Relaxed structures: C2/m Al2O3(100) on F-43m InP(100)

2 cells of Al2O3(100) on 2 of InP(100), with [010] along [001]; the film is strained by +4.9% and +1.4% in the plane and −3.5% along its normal. The learned potential PET-MAD placed the film on the substrate, for up to three pairs of terminations. DFT then relaxed up to 6 Å on each side of the interface, with the rest of the substrate held and the rest of the film rigid, and the same atoms of each slab alone.

The interface (32 Al, 16 In, 48 O and 16 P atoms), relaxed in r2SCAN+rVV10:
112
Lattice="4.162 4.162 0 -4.162 4.162 0 0 0 57.6" pbc="T T F"
In -0.001 0.005 6.824
P 0.001 2.387 7.031
P 0.001 5.946 7.029
In -2.08 6.242 8.584
In 2.078 6.242 8.585
P -2.088 4.161 10.072
P 2.088 4.16 10.073
In 0 0 11.536
In 0 4.162 11.536
P 0 2.081 13.007
P 0 6.243 13.007
In -2.081 2.081 14.479
In 2.081 2.081 14.479
P -2.081 4.162 15.95
P 2.081 4.162 15.95
In 0 0 17.422
In 0 4.162 17.422
P 0 2.081 18.893
P 0 6.243 18.893
In -2.081 2.081 20.365
In 2.081 2.081 20.365
P -2.081 4.162 21.836
P 2.081 4.162 21.836
In 0 0 23.308
In 0 4.162 23.308
P -0.002 2.09 24.774
P 0.006 6.231 24.78
In -2.075 2.089 26.266
In -2.084 6.221 26.25
P 2.337 4.143 27.814
P -2.419 4.161 27.781
In -0.05 4.17 28.177
O 0.204 3.967 30.456
O 0.015 0.062 30.631
O -1.759 1.857 30.552
O 2.025 2.163 30.586
Al 2.28 4.084 30.653
Al 0.138 1.942 30.815
Al -2.954 3.023 31.274
Al -0.952 5.15 31.306
O 0.152 6.141 32.25
O -1.932 4.065 32.278
O 2.173 4.11 32.524
O 0.105 2.042 32.599
Al -0.921 0.947 33.503
Al 1.187 3.056 33.52
Al -2.016 4.147 34.122
Al 0.074 6.223 34.113
O -3.916 3.958 34.208
O -1.821 6.046 34.208
O -2.079 2.119 34.289
O 0.012 4.211 34.295
O -1.895 4.029 36.021
O 0.186 6.11 36.021
O -0.046 2.17 36.112
O 2.035 4.251 36.112
Al -1.949 1.992 36.179
Al 0.132 4.073 36.179
Al -3.052 5.174 36.84
Al -0.971 7.255 36.84
O -4.053 4.094 37.801
O -1.972 6.175 37.801
O -2.022 2.074 38.015
O 0.059 4.155 38.015
Al -0.943 3.076 38.976
Al 1.138 5.157 38.976
Al -4.128 4.173 39.637
Al -2.047 6.254 39.637
O 0.213 1.916 39.704
O 2.294 3.997 39.704
O -2.097 4.224 39.795
O -0.016 6.305 39.795
O -3.993 4.046 41.525
O -1.912 6.127 41.525
O -2.143 2.187 41.616
O -0.062 4.268 41.616
Al -1.966 4.09 41.683
Al 0.115 6.171 41.683
Al -0.988 1.029 42.344
Al 1.093 3.11 42.344
O 0.092 2.03 43.305
O 2.173 4.111 43.305
O -2.039 4.172 43.519
O 0.042 6.253 43.519
Al -3.041 3.093 44.481
Al -0.96 5.174 44.481
Al 0.017 2.109 45.142
Al 2.098 4.19 45.142
O -1.885 1.933 45.208
O 0.196 4.014 45.208
O -0.033 0.079 45.299
O 2.048 2.16 45.299
O 0.146 1.985 47.024
O 2.227 4.066 47.024
O -2.183 4.312 47.09
O -0.102 6.393 47.09
Al -4.077 4.124 47.209
Al -1.996 6.205 47.209
Al -1.024 3.152 47.783
Al 1.057 5.233 47.783
O -2.04 2.087 48.728
O 0.041 4.168 48.728
O 0.016 0.029 49.071
O 2.097 2.11 49.071
Al -3.097 5.223 50.058
Al -1.016 7.304 50.058
Al -2.051 2.096 50.537
Al 0.03 4.177 50.537
O -0.127 2.251 50.791
O -1.902 4.027 50.776
O 1.955 4.332 50.791
O 0.179 6.108 50.776

The strained slab of C2/m Al2O3(100) alone (32 Al and 48 O atoms), relaxed in r2SCAN+rVV10:
80
Lattice="4.162 4.162 0 -4.162 4.162 0 0 0 33.6" pbc="T T F"
O -0.028 0.065 6.689
O -1.807 1.842 6.673
O 2.053 2.145 6.688
O 0.275 3.924 6.672
Al 0.121 1.997 6.923
Al 2.202 4.077 6.923
Al -2.996 3.032 7.404
Al -0.915 5.113 7.403
O -1.947 4.065 8.392
O 0.134 6.145 8.392
O 0.108 2.009 8.73
O 2.19 4.09 8.73
Al -0.906 0.943 9.678
Al 1.175 3.024 9.678
Al -2.014 4.131 10.253
Al 0.068 6.213 10.253
O -2.078 2.113 10.431
O -3.907 3.944 10.362
O 0.003 4.194 10.431
O -1.826 6.025 10.362
O -1.896 4.019 12.16
O 0.185 6.1 12.16
Al -1.95 1.981 12.318
O -0.047 2.16 12.251
Al 0.131 4.062 12.318
O 2.034 4.241 12.251
Al -3.054 5.164 12.979
Al -0.973 7.245 12.979
O -4.054 4.084 13.94
O -1.973 6.165 13.94
O -2.024 2.064 14.154
O 0.057 4.145 14.154
Al -0.944 3.066 15.116
Al 1.137 5.147 15.116
O 0.212 1.905 15.843
O 2.293 3.986 15.843
Al -4.129 4.163 15.777
Al -2.048 6.244 15.777
O -2.099 4.213 15.934
O -0.018 6.294 15.934
O -3.994 4.035 17.665
O -1.913 6.117 17.665
O -2.145 2.177 17.755
Al -1.967 4.079 17.823
O -0.064 4.258 17.755
Al 0.114 6.16 17.823
Al -0.99 1.019 18.484
Al 1.091 3.1 18.484
O 0.091 2.02 19.445
O 2.172 4.101 19.445
O -2.041 4.162 19.659
O 0.041 6.243 19.659
Al -3.042 3.083 20.62
Al -0.961 5.164 20.62
O -1.886 1.922 21.347
Al 0.016 2.099 21.281
O 0.195 4.003 21.347
Al 2.097 4.18 21.281
O -0.035 0.068 21.439
O 2.046 2.149 21.439
O 0.145 1.974 23.163
O 2.226 4.055 23.163
O -2.185 4.302 23.23
O -0.104 6.383 23.23
Al -4.079 4.113 23.349
Al -1.998 6.194 23.349
Al -1.026 3.141 23.922
Al 1.056 5.222 23.922
O -2.041 2.076 24.867
O 0.04 4.157 24.867
O 0.014 0.018 25.21
O 2.095 2.099 25.21
Al -3.099 5.212 26.198
Al -1.018 7.293 26.198
Al -2.053 2.085 26.676
Al 0.028 4.166 26.676
O -0.128 2.241 26.931
O -1.903 4.016 26.915
O 1.953 4.322 26.931
O 0.178 6.097 26.915

The interface (32 Al, 16 In, 48 O and 16 P atoms), relaxed in r2SCAN+rVV10:
112
Lattice="4.162 4.162 0 -4.162 4.162 0 0 0 60.48" pbc="T T F"
P 0.004 6.188 7.41
In -1.606 6.25 9.232
In 1.603 6.253 9.243
P -2.086 4.17 10.644
P 2.081 4.167 10.64
In -0.003 0.025 12.139
In -0.002 4.137 12.135
P 0 2.081 13.603
P 0 6.243 13.603
In -2.081 2.081 15.075
In 2.081 2.081 15.075
P -2.081 4.162 16.546
P 2.081 4.162 16.546
In 0 0 18.018
In 0 4.162 18.018
P 0 2.081 19.489
P 0 6.243 19.489
In -2.081 2.081 20.961
In 2.081 2.081 20.961
P -2.081 4.162 22.432
P 2.081 4.162 22.432
In 0 0 23.904
In 0 4.162 23.904
P 0 2.081 25.375
P 0 6.243 25.375
In -2.054 2.076 26.866
In 2.055 2.083 26.853
P -2.061 4.171 28.329
P 2.062 4.152 28.341
In -0.003 4.601 29.833
In 0.013 8.002 29.764
P 0.335 2.117 31.075
O -0.553 1.92 32.634
Al 1.968 2.053 32.889
O 1.981 3.973 32.866
O -2.62 4.336 32.908
O -0.362 6.344 32.865
Al 3.835 4.104 33.031
Al -1.479 3.161 33.59
Al 0.789 5.124 33.558
O -0.307 4.1 34.508
O 1.767 6.198 34.571
O 1.729 2.091 34.759
O 3.814 4.19 34.838
Al 2.789 3.097 35.75
Al 0.736 1.04 35.76
Al -0.382 4.198 36.378
Al 1.685 6.288 36.395
O -2.277 4.027 36.465
O -0.217 6.099 36.469
O -0.436 2.188 36.557
O 1.626 4.256 36.551
O -0.267 4.088 38.285
O 1.814 6.169 38.285
Al -0.321 2.05 38.443
O 1.582 2.229 38.376
Al 1.76 4.132 38.443
O 3.663 4.31 38.376
Al -1.425 5.233 39.104
Al 0.656 7.314 39.104
O -2.425 4.153 40.065
O -0.344 6.234 40.065
O -0.395 2.133 40.279
O 1.686 4.214 40.279
Al 0.685 3.135 41.24
Al 2.766 5.216 41.24
Al -2.501 4.232 41.901
Al -0.42 6.313 41.901
O 1.841 1.974 41.967
O 3.921 4.055 41.967
O -0.47 4.282 42.059
O 1.611 6.363 42.059
O -2.365 4.105 43.789
O -0.284 6.186 43.789
O -0.516 2.246 43.88
Al -0.338 4.148 43.947
O 1.565 4.327 43.88
Al 1.743 6.229 43.947
Al 0.639 1.088 44.608
Al 2.72 3.169 44.608
O 1.72 2.089 45.569
O 3.801 4.17 45.569
O -0.412 4.231 45.783
O 1.669 6.312 45.783
Al -1.413 3.152 46.744
Al 0.668 5.233 46.744
Al 1.645 2.168 47.405
Al 3.726 4.249 47.405
O -0.257 1.991 47.472
O 1.824 4.072 47.472
O -2.568 4.299 47.563
O -0.487 6.38 47.563
O 1.774 2.043 49.288
O 3.855 4.124 49.288
O -0.556 4.371 49.354
O 1.525 6.452 49.354
Al -2.45 4.182 49.473
Al -0.369 6.263 49.473
Al 0.603 3.21 50.046
Al 2.684 5.291 50.046
O -0.412 2.145 50.992
O 1.669 4.226 50.992
O -2.519 4.249 51.335
O -0.438 6.33 51.335
Al -1.47 5.281 52.322
Al 0.611 7.362 52.322
Al -0.424 2.154 52.801
Al 1.657 4.235 52.801
O -0.274 4.085 53.04
O 1.807 6.166 53.04
O 1.501 2.31 53.055
O 3.582 4.391 53.055
